Relaxed crystal structures

LiBa4Bi3O12 (Im-3m), relaxed in r2SCAN:
{"group": "Im-3m", "cell": {"a": 8.501}, "sites": [["Li", "2a", 0, 0, 0], ["Ba", "8c", 0.25, 0.25, 0.25], ["Bi", "6b", 0, 0.5, 0.5], ["O", "12d", 0.25, 0, 0.5], ["O", "12e", 0.2627, 0, 0]]}

K3LiSb4O12 (R3), relaxed in r2SCAN:
{"group": "R3", "cell": {"a": 5.351, "c": 37.034}, "sites": [["Li", "3a", 0, 0, 0.6904], ["K", "3a", 0, 0, 0.0821], ["K", "3a", 0, 0, 0.2208], ["K", "3a", 0, 0, 0.5786], ["Sb", "3a", 0, 0, 0.9843], ["Sb", "3a", 0, 0, 0.3202], ["Sb", "3a", 0, 0, 0.4853], ["Sb", "3a", 0, 0, 0.8203], ["O", "9b", 0.6714, 0.9719, 0.0151], ["O", "9b", 0.6618, 0.7202, 0.9559], ["O", "9b", 0.0034, 0.6009, 0.1845], ["O", "9b", 0.9971, 0.3876, 0.123]]}

Rb3LiSb4O12 (R3), relaxed in r2SCAN:
{"group": "R3", "cell": {"a": 5.374, "c": 39.665}, "sites": [["Li", "3a", 0, 0, 0.6889], ["Rb", "3a", 0, 0, 0.0864], ["Rb", "3a", 0, 0, 0.2238], ["Rb", "3a", 0, 0, 0.5836], ["Sb", "3a", 0, 0, 0.9891], ["Sb", "3a", 0, 0, 0.3239], ["Sb", "3a", 0, 0, 0.4906], ["Sb", "3a", 0, 0, 0.825], ["O", "9b", 0.6696, 0.9715, 0.0173], ["O", "9b", 0.6636, 0.7225, 0.9622], ["O", "9b", 0.0023, 0.5928, 0.1876], ["O", "9b", 0.9981, 0.3894, 0.13]]}

LiTl3Sb4O12 (P3), relaxed in r2SCAN:
{"group": "P3", "cell": {"a": 5.311, "c": 14.347}, "sites": [["Li", "1a", 0, 0, 0.0996], ["Tl", "1b", "1/3", "2/3", 0.2957], ["Tl", "1b", "1/3", "2/3", 0.6651], ["Tl", "1a", 0, 0, 0.8138], ["Sb", "1b", "1/3", "2/3", 0.0018], ["Sb", "1c", "2/3", "1/3", 0.0021], ["Sb", "1a", 0, 0, 0.4834], ["Sb", "1c", "2/3", "1/3", 0.4833], ["O", "3d", 0.3619, -0.0002, 0.0767], ["O", "3d", 0.6213, 0.0002, 0.9253], ["O", "3d", 0.7135, 0.6668, 0.4067], ["O", "3d", 0.9527, 0.6666, 0.5614]]}

Rb3LiSb4O12 (P3), relaxed in r2SCAN:
{"group": "P3", "cell": {"a": 5.373, "c": 13.242}, "sites": [["Li", "1a", 0, 0, 0.0975], ["Rb", "1b", "1/3", "2/3", 0.2908], ["Rb", "1b", "1/3", "2/3", 0.7023], ["Rb", "1a", 0, 0, 0.782], ["Sb", "1b", "1/3", "2/3", 0.0003], ["Sb", "1c", "2/3", "1/3", 0.0006], ["Sb", "1a", 0, 0, 0.5034], ["Sb", "1c", "2/3", "1/3", 0.5062], ["O", "3d", 0.3629, -0.0009, 0.0828], ["O", "3d", 0.6091, -0.0004, 0.9175], ["O", "3d", 0.7229, 0.6653, 0.4216], ["O", "3d", 0.9262, 0.6687, 0.5942]]}
